Relaxed point defects in CsGaSi2Sb4Se12 (P-42c)

Each is one defect in a periodic cell, named by the atoms that it adds and removes. Nearby atoms may have rearranged, and its site needn't be the most stable one. Unless it was free, the lattice is the bulk crystal's, which may come from another functional.

Sb in place of one Cs atom (Cs3Ga4Sb17Se48Si8, charge +2), loosely relaxed in r2SCAN+rVV10:
80
Lattice="0 10.6888 -10.273 10.6888 0 -10.273 -10.6888 0 -10.273" pbc="T T T"
Se 1.6 9.622 -27.218
Sb 2.528 7.823 -25.439
Se 4.378 9.461 -24.677
Se -1.011 9.033 -24.433
Cs -0.112 5.387 -23.173
Si -5.245 7.986 -23.135
Se 3.878 6.638 -22.194
Se 1.144 9.034 -21.993
Se -4.246 9.387 -21.656
Se 6.414 9.391 -21.644
Sb -2.364 7.797 -20.764
Ga 0.041 10.647 -20.564
Sb 2.928 8.248 -20.356
Sb -7.606 8.213 -20.239
Se 1.364 6.281 -19.559
Se -1.313 4.308 -19.437
Se 1.284 1.501 -19.217
Se 4.089 3.729 -19.055
Se 6.6 6.75 -19.079
Se 9.088 9.489 -19.131
Se -1.567 9.585 -19.14
Se -4.04 6.872 -18.985
Si 2.711 5.284 -18.019
Cs 5.295 10.674 -17.974
Si -7.966 5.297 -17.914
Si -2.672 5.393 -17.942
Se 6.654 3.812 -16.973
Se -1.596 1.242 -16.852
Se -4.082 3.938 -16.865
Se -6.533 6.741 -16.854
Se 4.086 6.71 -16.911
Se 1.636 9.548 -16.786
Se 1.257 4.242 -16.57
Se 9.399 6.381 -16.572
Se -1.251 6.424 -16.484
Sb 7.8 8.264 -15.75
Sb -2.828 8.358 -15.655
Sb 2.855 2.508 -15.56
Ga -0.058 0.094 -15.451
Ga 0.036 10.667 -15.345
Sb 8.329 2.873 -15.19
Sb 2.411 7.751 -15.156
Sb -2.431 2.954 -15.11
Se -4.229 1.229 -14.308
Se 6.395 1.319 -14.332
Se 4.322 9.33 -14.331
Se 1.203 1.504 -13.957
Se 3.969 4.146 -13.904
Se -3.835 6.639 -13.929
Se 6.913 6.609 -13.936
Se -1.025 9.025 -13.942
Se -6.78 3.976 -13.811
Si -5.292 8.036 -12.903
Si -5.3 2.564 -12.798
Si 5.401 2.683 -12.814
Cs 0.014 5.362 -12.781
Se 4.026 6.55 -11.754
Se -1.064 1.574 -11.702
Se -3.903 3.976 -11.698
Se 6.839 4.09 -11.735
Se 9.589 1.625 -11.613
Se 1.366 9.16 -11.633
Se -6.465 1.175 -11.363
Se 4.269 1.322 -11.387
Sb -8.182 3.027 -10.785
Sb -2.43 7.73 -10.559
Sb 2.386 2.897 -10.478
Ga -0.082 10.544 -10.35
Sb -2.823 2.3 -9.975
Sb 7.767 2.413 -9.958
Se -1.248 4.262 -9.216
Se 1.375 6.432 -9.107
Se 1.677 1.041 -8.881
Se 4.088 3.831 -8.724
Si -2.669 5.295 -7.76
Sb -7.292 0.675 -7.689
Se -1.559 1.064 -6.514
Se 1.328 4.259 -6.162
Sb 2.907 2.343 -5.341
Se 1.123 1.618 -3.667

Sb in place of one Cs atom (Cs3Ga4Sb17Se48Si8, charge +3, atomic moments summing to 0.6 μB), relaxed in r2SCAN+rVV10:
80
Lattice="0 10.6888 -10.273 10.6888 0 -10.273 -10.6888 0 -10.273" pbc="T T T"
Se 1.327 9.304 -27.064
Sb 2.518 7.64 -25.331
Se 4.261 9.42 -24.616
Se -0.982 9.009 -24.328
Cs -0.039 5.317 -23.118
Si -5.227 8.06 -23.045
Se 3.889 6.63 -22.065
Se 1.15 9.092 -21.906
Se 6.432 9.397 -21.659
Se -4.244 9.474 -21.543
Sb 2.483 2.967 -20.865
Sb -2.375 7.858 -20.712
Sb -7.887 8.218 -20.366
Sb 2.931 8.277 -20.259
Se 1.324 6.367 -19.47
Se -1.261 4.248 -19.399
Se 9.071 9.482 -19.155
Se 1.408 1.19 -19.124
Se 4.105 3.837 -19.054
Se -4.022 6.793 -19.014
Se 6.58 6.798 -19.039
Se -1.355 9.492 -18.953
Sb -7.396 10.368 -18.152
Si -7.966 5.329 -17.966
Si 2.703 5.309 -17.988
Si 7.988 5.351 -17.977
Si -2.635 5.345 -17.933
Cs 5.349 10.666 -17.937
Se -6.571 6.849 -16.952
Se -4.095 3.934 -16.872
Se 6.587 3.904 -16.9
Se 4.111 6.722 -16.875
Se -1.636 1.166 -16.803
Se 1.702 9.511 -16.793
Se 1.311 4.198 -16.549
Se -1.265 6.421 -16.465
Se 9.384 6.419 -16.511
Sb -2.941 8.287 -15.719
Sb 7.811 8.302 -15.65
Sb 2.966 2.419 -15.625
Ga 0.046 10.629 -15.441
Ga -0.106 0.158 -15.289
Sb 8.265 2.832 -15.239
Sb -2.452 2.946 -15.119
Sb 2.453 7.729 -15.125
Se 6.41 1.237 -14.344
Se -4.307 1.294 -14.301
Se 4.319 9.359 -14.256
Se -1.186 9.142 -14.033
Se 1.177 1.627 -13.95
Se 3.969 4.089 -13.893
Se -3.901 6.633 -13.929
Se -6.869 4.037 -13.814
Se 6.92 6.657 -13.815
Si -5.338 8.029 -12.858
Si -5.362 2.654 -12.801
Si 5.421 2.658 -12.845
Cs -0.042 5.338 -12.849
Se 6.879 4.067 -11.786
Se 1.178 9.149 -11.788
Se -3.935 4.056 -11.717
Se -1.168 1.556 -11.63
Se 9.604 1.668 -11.634
Se 4.079 6.58 -11.64
Se -6.471 1.225 -11.372
Se 4.333 1.297 -11.367
Sb -2.459 7.704 -10.558
Sb 2.437 2.898 -10.546
Ga -0.154 10.568 -10.384
Ga 0.069 0.043 -10.233
Sb -2.939 2.385 -9.958
Sb 7.782 2.416 -9.971
Se -1.311 4.284 -9.164
Se 1.253 6.411 -9.12
Se 1.708 1.126 -8.85
Se 4.1 3.905 -8.788
Se -1.379 1.198 -6.714
Se 1.33 4.309 -6.209
Sb 2.909 2.392 -5.376
Se 1.078 1.615 -3.769

Sb in place of one Cs atom (Cs3Ga4Sb17Se48Si8, charge +1, atomic moments summing to 0.6 μB), relaxed in r2SCAN+rVV10:
80
Lattice="0 10.6888 -10.273 10.6888 0 -10.273 -10.6888 0 -10.273" pbc="T T T"
Se 1.279 9.306 -27.161
Sb 2.486 7.73 -25.334
Se 4.279 9.483 -24.68
Se -1.107 9.085 -24.321
Cs -0.147 5.349 -23.093
Se 3.885 6.663 -22.204
Se 1.129 9.066 -22.013
Se 6.409 9.425 -21.704
Se -4.306 9.318 -21.627
Sb 2.524 2.982 -20.927
Sb -2.375 7.8 -20.734
Sb 2.915 8.281 -20.374
Sb -7.58 8.181 -20.232
Se 1.331 6.373 -19.534
Se -1.281 4.245 -19.398
Se 9.085 9.523 -19.227
Se -1.612 9.666 -19.177
Se 1.284 1.39 -19.13
Se 4.134 3.878 -19.106
Se 6.642 6.811 -19.11
Se -4.009 6.842 -18.93
Si 2.723 5.338 -18.045
Sb -7.491 10.683 -18.025
Cs 5.283 10.653 -17.98
Si -7.993 5.309 -17.907
Si -2.636 5.343 -17.913
Se 6.688 3.875 -17.007
Se 4.107 6.793 -16.97
Se -1.643 1.156 -16.813
Se -4.067 3.919 -16.828
Se -6.578 6.764 -16.833
Se 1.636 9.561 -16.8
Se 1.354 4.237 -16.582
Se 9.423 6.46 -16.553
Se -1.218 6.39 -16.462
Sb 3.078 2.469 -15.717
Sb 7.772 8.292 -15.699
Sb -2.772 8.363 -15.683
Ga -0.059 0.094 -15.376
Ga 0.064 10.681 -15.332
Sb 8.302 2.908 -15.186
Sb 2.433 7.746 -15.194
Sb -2.417 2.899 -15.084
Se -4.26 1.24 -14.264
Se 6.373 1.363 -14.325
Se 4.328 9.325 -14.324
Se 1.336 1.517 -14.081
Se 6.884 6.577 -13.952
Se -3.867 6.676 -13.982
Se 3.9 4.144 -13.855
Se -0.981 9.004 -13.946
Se -6.789 4.003 -13.793
Si 5.398 7.924 -12.868
Si -5.316 8.077 -12.95
Si -5.298 2.613 -12.767
Si 5.362 2.739 -12.807
Cs 0.125 5.326 -12.844
Se 3.944 6.503 -11.826
Se 9.553 1.627 -11.679
Se -0.996 1.671 -11.721
Se -3.857 4.039 -11.742
Se 6.815 4.108 -11.693
Se 1.432 9.188 -11.634
Se 4.284 1.335 -11.365
Se -6.38 1.217 -11.294
Sb -2.421 7.765 -10.645
Sb 2.401 2.912 -10.474
Ga -0.036 10.601 -10.396
Ga 0.046 0.001 -10.316
Sb -2.781 2.367 -10.004
Sb 7.772 2.394 -9.982
Se -1.216 4.335 -9.23
Se 1.352 6.427 -9.11
Se 1.67 1.061 -8.873
Se 4.081 3.852 -8.696
Si -2.627 5.375 -7.764
Se -1.541 1.091 -6.482
Se 1.309 4.26 -6.152
Sb 2.922 2.369 -5.33
Se 1.165 1.607 -3.649

Sb in place of one Ga atom (Cs4Ga3Sb17Se48Si8, charge +2), relaxed in r2SCAN+rVV10:
80
Lattice="0 10.6888 -10.273 10.6888 0 -10.273 -10.6888 0 -10.273" pbc="T T T"
Se 1.676 9.621 -27.241
Ga -0.002 10.685 -25.855
Sb 2.351 7.86 -25.497
Se 4.246 9.444 -24.643
Se -1.071 9.104 -24.383
Cs -0.034 5.477 -23.163
Si 5.267 8.034 -23.165
Si -5.285 7.999 -23.09
Se 3.818 6.626 -22.113
Se 1.088 9.075 -21.964
Se 6.363 9.379 -21.669
Se -4.26 9.401 -21.618
Sb 2.507 3.048 -21.017
Sb -2.37 7.82 -20.722
Ga 0.003 10.687 -20.534
Sb 2.857 8.275 -20.315
Sb -7.589 8.146 -20.04
Se 1.267 6.358 -19.5
Se -1.347 4.334 -19.38
Se 1.487 1.311 -19.33
Se 9.205 9.37 -19.325
Se 4.049 3.82 -19.065
Se 6.638 6.866 -19.064
Se -1.616 9.63 -19.099
Se -4.047 6.916 -18.92
Si 2.656 5.313 -18.024
Si -8.02 5.249 -17.872
Si -2.671 5.438 -17.866
Cs 5.2 10.587 -17.906
Se -1.685 1.056 -16.967
Se 6.622 3.911 -16.964
Se 4.064 6.772 -16.966
Se -4.073 3.963 -16.833
Se -6.616 6.72 -16.837
Se 1.564 9.561 -16.712
Se 1.291 4.235 -16.55
Se 9.394 6.448 -16.547
Se -1.255 6.481 -16.412
Sb 2.921 2.394 -15.668
Sb 7.765 8.29 -15.667
Sb -2.856 8.36 -15.553
Ga -0.002 10.686 -15.252
Sb -2.35 2.821 -15.222
Sb 8.264 2.961 -15.168
Sb 2.423 7.72 -15.165
Se -4.247 1.24 -14.367
Se 6.362 1.362 -14.328
Se 4.326 9.323 -14.331
Se 1.071 1.576 -14.109
Se -6.748 4.045 -13.922
Se 3.822 4.076 -13.873
Se -3.942 6.64 -13.924
Se 6.865 6.609 -13.872
Se -1.053 9.034 -13.833
Si -5.266 2.653 -12.89
Cs 0.035 5.207 -12.888
Si 5.286 2.689 -12.815
Se -3.816 4.06 -11.836
Se -1.081 1.614 -11.688
Se 9.156 1.792 -11.727
Se 6.763 4.097 -11.71
Se 3.928 6.589 -11.713
Se 1.535 8.897 -11.73
Se -6.361 1.308 -11.395
Se 4.268 1.287 -11.341
Sb -2.507 7.637 -10.741
Sb -0.002 10.686 -10.64
Sb 2.369 2.864 -10.454
Sb -2.855 2.408 -10.04
Sb 7.589 2.539 -9.763
Se -1.269 4.327 -9.223
Se 1.345 6.35 -9.117
Se 1.625 1.051 -8.827
Se 4.044 3.77 -8.649
Si -2.661 5.371 -7.748
Cs -5.198 0.096 -7.635
Se -1.57 1.117 -6.441
Se 1.255 4.201 -6.146
Sb 2.854 2.326 -5.277
Se 1.05 1.65 -3.558

Sb in place of one Ga atom (Cs4Ga3Sb17Se48Si8, charge +1, atomic moments summing to 0.7 μB), loosely relaxed in r2SCAN+rVV10:
80
Lattice="0 10.6888 -10.273 10.6888 0 -10.273 -10.6888 0 -10.273" pbc="T T T"
Se 1.628 9.59 -27.225
Ga 0 10.687 -25.813
Sb 2.344 7.85 -25.48
Se 4.217 9.451 -24.599
Se -1.068 9.103 -24.347
Cs -0.014 5.537 -23.126
Si -5.235 7.962 -23.076
Si 5.259 8.042 -23.139
Se 3.835 6.618 -22.066
Se 1.096 9.093 -21.939
Se -4.178 9.398 -21.652
Se 6.355 9.406 -21.663
Sb 2.481 2.963 -20.965
Sb -2.35 7.795 -20.69
Ga 0.001 10.687 -20.496
Sb 2.867 8.278 -20.291
Sb -7.628 8.131 -20.178
Se 1.265 6.373 -19.476
Se 1.536 1.093 -19.415
Se -1.381 4.379 -19.388
Se 9.157 9.583 -19.409
Se 4.048 3.827 -19.073
Se 6.635 6.854 -19.072
Se -1.608 9.618 -19.062
Se -4.078 6.928 -18.917
Si 2.653 5.301 -18.016
Cs 5.257 10.617 -17.958
Si -7.984 5.242 -17.863
Si -2.71 5.441 -17.862
Se -1.636 1.087 -16.95
Se 6.622 3.942 -16.93
Se 4.06 6.741 -16.937
Se -4.095 3.962 -16.808
Se -6.597 6.72 -16.812
Se 1.6 9.535 -16.717
Se 1.256 4.206 -16.587
Se 9.429 6.472 -16.583
Se -1.29 6.482 -16.412
Sb 2.898 2.393 -15.671
Sb 7.793 8.295 -15.672
Sb -2.891 8.366 -15.563
Ga -0.002 10.684 -15.306
Sb -2.345 2.831 -15.205
Sb 8.255 2.977 -15.117
Sb 2.431 7.704 -15.121
Se -4.219 1.234 -14.322
Se 6.335 1.392 -14.295
Se 4.35 9.294 -14.304
Se 1.073 1.578 -14.071
Se -6.738 4.036 -13.899
Se 3.77 4.098 -13.891
Se -3.95 6.649 -13.896
Se 6.918 6.592 -13.892
Se -1.092 9.082 -13.866
Si -5.259 2.646 -12.864
Cs 0.015 5.148 -12.853
Si 5.235 2.73 -12.798
Se 9.253 2.108 -11.842
Se -3.833 4.068 -11.789
Se 1.449 8.59 -11.841
Se -1.089 1.598 -11.663
Se 6.581 4.187 -11.661
Se 4.108 6.503 -11.667
Se -6.351 1.279 -11.389
Se 4.184 1.291 -11.374
Sb -0.002 10.686 -10.921
Sb -2.484 7.716 -10.689
Sb 2.35 2.891 -10.418
Sb -2.865 2.405 -10.016
Sb 7.633 2.553 -9.909
Se -1.267 4.31 -9.195
Se 1.381 6.306 -9.119
Se 1.612 1.065 -8.792
Se 4.076 3.758 -8.644
Cs -5.256 0.067 -7.681
Si -2.66 5.38 -7.739
Se -1.609 1.141 -6.44
Se 1.284 4.198 -6.142
Sb 2.891 2.319 -5.291
Se 1.093 1.597 -3.595

Sb in place of one Si atom (Cs4Ga4Sb17Se48Si7, charge +1), loosely relaxed in r2SCAN+rVV10:
80
Lattice="0 10.6888 -10.273 10.6888 0 -10.273 -10.6888 0 -10.273" pbc="T T T"
Se 1.649 9.602 -27.098
Ga -0.011 10.663 -25.711
Sb 2.443 7.809 -25.446
Se 4.377 9.403 -24.68
Se -1.107 9.053 -24.301
Cs -0.061 5.368 -23.178
Si -5.323 8.004 -23.081
Se 3.93 6.672 -22.118
Se 1.144 9.127 -22.022
Se 6.476 9.404 -21.703
Se -4.245 9.397 -21.629
Sb 2.286 2.76 -20.978
Sb -2.355 7.806 -20.808
Sb 3.043 8.461 -20.434
Sb -7.815 8.275 -20.307
Se 1.202 6.758 -19.685
Se -1.168 4.292 -19.446
Se 1.622 1.007 -19.243
Se 3.991 3.811 -19.249
Se -1.589 9.601 -19.151
Se 9.059 9.493 -19.112
Se -3.981 6.795 -19.029
Se 6.504 6.825 -19.016
Sb 2.438 5.325 -17.962
Si 7.888 5.347 -17.975
Si -2.563 5.357 -17.98
Cs -5.29 10.62 -18.031
Se -4.005 3.935 -16.928
Se 6.493 3.882 -16.918
Se -6.599 6.792 -16.931
Se -1.619 1.107 -16.831
Se 4.012 6.826 -16.677
Se 1.624 9.652 -16.735
Se -1.166 6.413 -16.517
Se 9.313 6.388 -16.528
Se 1.195 3.866 -16.245
Sb -2.823 8.29 -15.733
Sb 7.762 8.3 -15.661
Sb 3.058 2.2 -15.51
Sb -2.379 2.899 -15.165
Sb 8.239 2.968 -15.192
Sb 2.3 7.925 -14.981
Se -4.27 1.306 -14.337
Se 4.314 9.418 -14.273
Se 6.468 1.293 -14.248
Se 1.077 1.605 -13.98
Se -3.815 6.619 -13.978
Se -1.153 9.153 -14.013
Se -6.805 4.088 -13.914
Se 6.81 6.62 -13.896
Se 3.911 4.004 -13.833
Si -5.339 2.698 -12.874
Si -5.258 8.02 -12.912
Si 5.42 2.674 -12.763
Cs -0.069 5.326 -12.759
Se -3.908 4.096 -11.771
Se 3.92 6.593 -11.756
Se 9.495 1.517 -11.681
Se -1.144 1.63 -11.682
Se 6.839 4.093 -11.677
Se 1.056 8.96 -11.71
Se -6.393 1.278 -11.419
Se 4.341 1.286 -11.301
Sb 2.422 2.88 -10.519
Sb -2.451 7.722 -10.489
Ga 0.005 0.031 -10.291
Ga -0.055 10.588 -10.3
Sb -2.934 2.404 -10.029
Sb 7.859 2.409 -9.946
Se -1.375 4.313 -9.158
Se 1.281 6.394 -9.175
Se 1.648 1.071 -8.877
Se 4.067 3.866 -8.745
Cs 5.383 0.072 -7.654
Si 2.674 5.338 -7.706
Se -1.628 1.209 -6.578
Se 1.277 4.284 -6.241
Sb 2.862 2.406 -5.374
Ga -0.05 0.09 -5.132
Se 1.027 1.724 -3.711

Sb in place of one Si atom (Cs4Ga4Sb17Se48Si7, charge -1), loosely relaxed in r2SCAN+rVV10:
80
Lattice="0 10.6888 -10.273 10.6888 0 -10.273 -10.6888 0 -10.273" pbc="T T T"
Se 1.633 9.607 -27.113
Sb -2.879 8.361 -25.813
Ga 0.023 10.682 -25.659
Sb 2.415 7.796 -25.483
Se 4.311 9.386 -24.631
Se -0.958 8.994 -24.228
Cs -0.036 5.068 -23.459
Si -5.254 8.185 -22.929
Se 3.74 6.606 -22.166
Se 1.434 9.669 -22.215
Se 6.325 9.344 -21.614
Se -4.179 9.516 -21.468
Sb -2.095 7.806 -20.909
Sb 2.354 2.963 -20.793
Sb 2.432 8.139 -20.461
Se 0.573 6.356 -20.323
Sb -7.823 8.354 -20.263
Se -1.237 4.001 -19.333
Se -1.366 9.625 -19.253
Se 1.531 1.156 -19.156
Se -3.821 6.773 -19.176
Se 9.023 9.574 -19.157
Se 4.045 3.818 -19.021
Se 6.539 6.826 -19.004
Si -2.597 5.256 -18.009
Si -7.942 5.37 -18.01
Sb 2.645 5.785 -18.027
Cs 5.211 10.377 -17.954
Si 7.933 5.379 -17.924
Se -6.561 6.845 -16.96
Se -4.073 3.893 -16.899
Se 6.583 3.866 -16.86
Se 1.656 9.291 -16.83
Se -1.684 1.031 -16.741
Se -1.272 6.355 -16.493
Se 9.332 6.442 -16.472
Se 1.258 4.337 -16.342
Se 4.412 6.697 -16.316
Sb -2.946 8.199 -15.707
Sb 2.916 2.483 -15.65
Ga -0.01 10.513 -15.549
Sb 8.304 2.776 -15.207
Sb -2.404 2.9 -15.135
Sb 2.546 7.799 -14.907
Se -4.278 1.295 -14.282
Se 6.384 1.266 -14.305
Se 4.299 9.543 -14.104
Se 1.088 1.686 -14.035
Se -1.175 9.017 -14.048
Se -6.87 3.978 -13.923
Se -3.92 6.573 -13.892
Se 3.905 4.074 -13.811
Se 6.879 6.749 -13.707
Si -5.396 7.973 -12.85
Si -5.398 2.631 -12.803
Si 5.387 2.684 -12.802
Cs -0.024 5.379 -12.798
Se 6.873 4.061 -11.758
Se 9.514 1.554 -11.735
Se -1.103 1.819 -11.688
Se -3.991 4.088 -11.74
Se 3.996 6.702 -11.661
Se 1.077 9.054 -11.677
Se -6.467 1.275 -11.305
Se 4.351 1.305 -11.311
Sb 2.475 2.947 -10.519
Sb -2.466 7.762 -10.509
Ga 0.102 0.2 -10.366
Ga 10.652 -0.001 -10.296
Sb 7.743 2.286 -10.026
Sb -2.93 2.43 -10.008
Se 1.306 6.418 -9.164
Se -1.363 4.332 -9.126
Se 1.635 1.247 -8.81
Se 4.16 3.95 -8.799
Cs -5.386 0.014 -7.699
Se -1.702 0.968 -6.621
Se 1.356 4.282 -6.285
Sb 2.916 2.34 -5.476
Se 1.097 1.476 -3.896

Ga in place of one Si atom (Cs8Ga9Sb32Se96Si15, charge -1), relaxed in r2SCAN+rVV10:
160
Lattice="10.6888 10.6888 -10.273 10.6888 -10.6888 -10.273 -10.6888 10.6888 -10.273" pbc="T T T"
Se 9.074 11.76 -27.069
Sb 7.787 8.296 -25.941
Ga 10.695 10.658 -25.653
Sb 13.094 7.779 -25.415
Se 4.291 9.4 -24.602
Se 6.433 11.99 -24.584
Se 9.562 9.037 -24.26
Se 3.896 4.053 -24.218
Se 14.587 4.072 -24.188
Se 6.802 6.613 -24.2
Se 3.89 14.758 -24.196
Si 16.042 2.682 -23.11
Cs 10.676 5.345 -23.116
Si 5.347 8.007 -23.123
Si 5.35 13.369 -23.118
Se 6.791 4.055 -22.078
Se 3.885 6.627 -22.065
Se 14.581 6.62 -22.032
Se 3.901 17.305 -22.041
Se 9.565 1.623 -21.948
Se 11.795 9.056 -21.945
Se 4.263 1.24 -21.725
Se 6.434 9.393 -21.665
Se 4.271 11.982 -21.657
Se 14.96 1.299 -21.643
Sb 2.449 2.897 -20.786
Sb 13.085 2.911 -20.805
Sb 8.295 7.769 -20.815
Sb 2.4 13.606 -20.812
Ga 10.679 0.01 -20.539
Ga 10.676 10.68 -20.544
Sb 7.758 2.397 -20.305
Sb 18.48 2.38 -20.279
Sb 2.831 8.271 -20.301
Sb 7.772 13.078 -20.277
Se 1.218 6.421 -19.572
Se 9.373 4.265 -19.444
Se 11.984 6.41 -19.448
Se 1.305 17.103 -19.446
Se 1.617 1.087 -19.161
Se 9.066 -1.115 -19.136
Se 19.77 -1.139 -19.135
Se 12.305 1.131 -19.14
Se 4.127 3.765 -19.056
Se 14.768 3.89 -19.051
Se 6.598 6.781 -19.085
Se 9.066 9.55 -19.144
Se 1.61 11.839 -19.145
Se 4.082 14.577 -19.052
Cs 16.05 -0.003 -17.977
Cs 5.282 0.082 -17.963
Si -2.647 5.345 -17.981
Ga 2.667 5.343 -17.979
Si 7.985 5.345 -17.981
Si 13.374 5.344 -17.981
Cs 5.282 10.602 -17.989
Si 2.693 16.034 -17.977
Se 6.598 3.91 -16.876
Se 17.342 3.899 -16.889
Se 4.129 6.922 -16.906
Se 6.62 14.587 -16.894
Se 1.616 -1.137 -16.805
Se 12.301 -1.1 -16.811
Se 9.063 1.129 -16.813
Se 1.616 9.607 -16.798
Se -1.609 11.813 -16.82
Se 9.058 11.791 -16.82
Se 11.985 4.276 -16.515
Se 9.372 6.429 -16.52
Se -1.269 6.451 -16.529
Se 1.304 14.962 -16.511
Se -1.292 17.104 -16.513
Se 1.223 4.267 -16.382
Sb 7.767 -2.386 -15.682
Sb 2.837 2.414 -15.656
Sb 13.589 2.389 -15.672
Sb -2.9 8.309 -15.681
Sb 7.753 8.297 -15.659
Sb 2.904 13.074 -15.66
Ga 10.675 0.01 -15.407
Ga 0 10.698 -15.4
Ga 10.679 10.68 -15.415
Sb -2.349 2.888 -15.154
Sb 2.45 7.794 -15.178
Sb 13.09 7.782 -15.16
Sb -2.389 13.591 -15.158
Sb 13.081 -2.884 -15.148
Sb 8.293 2.915 -15.148
Se 4.277 -1.293 -14.296
Se 6.432 1.297 -14.295
Se -6.41 9.386 -14.318
Se -4.256 11.962 -14.341
Se 6.423 11.992 -14.314
Se 4.263 9.448 -14.237
Se 9.549 -1.61 -14.015
Se 11.803 1.63 -14.008
Se -1.143 9.094 -14
Se 9.552 9.071 -14.009
Se 1.111 12.327 -13.994
Se 6.796 -4.073 -13.923
Se 1.134 1.527 -13.943
Se 3.886 4.061 -13.892
Se -3.88 6.617 -13.931
Se 6.791 6.635 -13.884
Cs 0.052 5.363 -12.875
Si -5.346 13.337 -12.872
Cs 10.741 -5.361 -12.803
Si 5.352 -2.681 -12.835
Si 5.348 2.681 -12.833
Cs 10.68 5.343 -12.834
Si -5.332 8.003 -12.848
Si 5.341 8.04 -12.815
Se 6.804 -6.621 -11.754
Se -3.895 4.072 -11.76
Se 6.799 4.075 -11.755
Se 9.553 -9.095 -11.681
Se 11.81 -1.534 -11.734
Se -1.127 1.617 -11.664
Se 9.573 1.65 -11.691
Se 3.894 6.636 -11.743
Se 11.789 9.045 -11.689
Se 1.102 9.083 -11.672
Se 6.437 -1.3 -11.372
Se 4.286 1.287 -11.358
Se -4.258 9.385 -11.378
Se 6.434 9.413 -11.347
Sb 8.344 -2.892 -10.534
Sb 2.39 2.891 -10.538
Sb -2.375 7.78 -10.529
Sb 8.299 7.78 -10.529
Ga 10.696 0.028 -10.294
Ga 10.687 10.677 -10.279
Sb 2.896 -2.39 -10.013
Sb 7.793 2.392 -10.016
Sb -7.788 8.302 -10.028
Sb 2.885 8.312 -10.008
Se 9.416 -6.445 -9.165
Se -1.297 4.262 -9.168
Se 9.397 4.274 -9.17
Se 1.282 6.421 -9.176
Se 9.079 -1.086 -8.882
Se 1.609 1.111 -8.871
Se 6.653 -3.897 -8.799
Se 4.06 3.892 -8.781
Se -4.07 6.792 -8.793
Se 6.619 6.801 -8.775
Cs 5.365 -0.002 -7.704
Si -2.68 5.345 -7.707
Si 2.666 5.347 -7.707
Si 8.009 5.344 -7.705
Se 4.081 -3.889 -6.641
Se 6.619 3.889 -6.634
Se -6.606 6.801 -6.63
Se 4.059 6.801 -6.633
Se 1.621 -1.118 -6.542
Se 1.284 4.269 -6.239
Se -1.297 6.432 -6.247
Sb 2.891 2.376 -5.41
Sb -2.38 2.902 -4.886
Se 1.11 1.607 -3.741
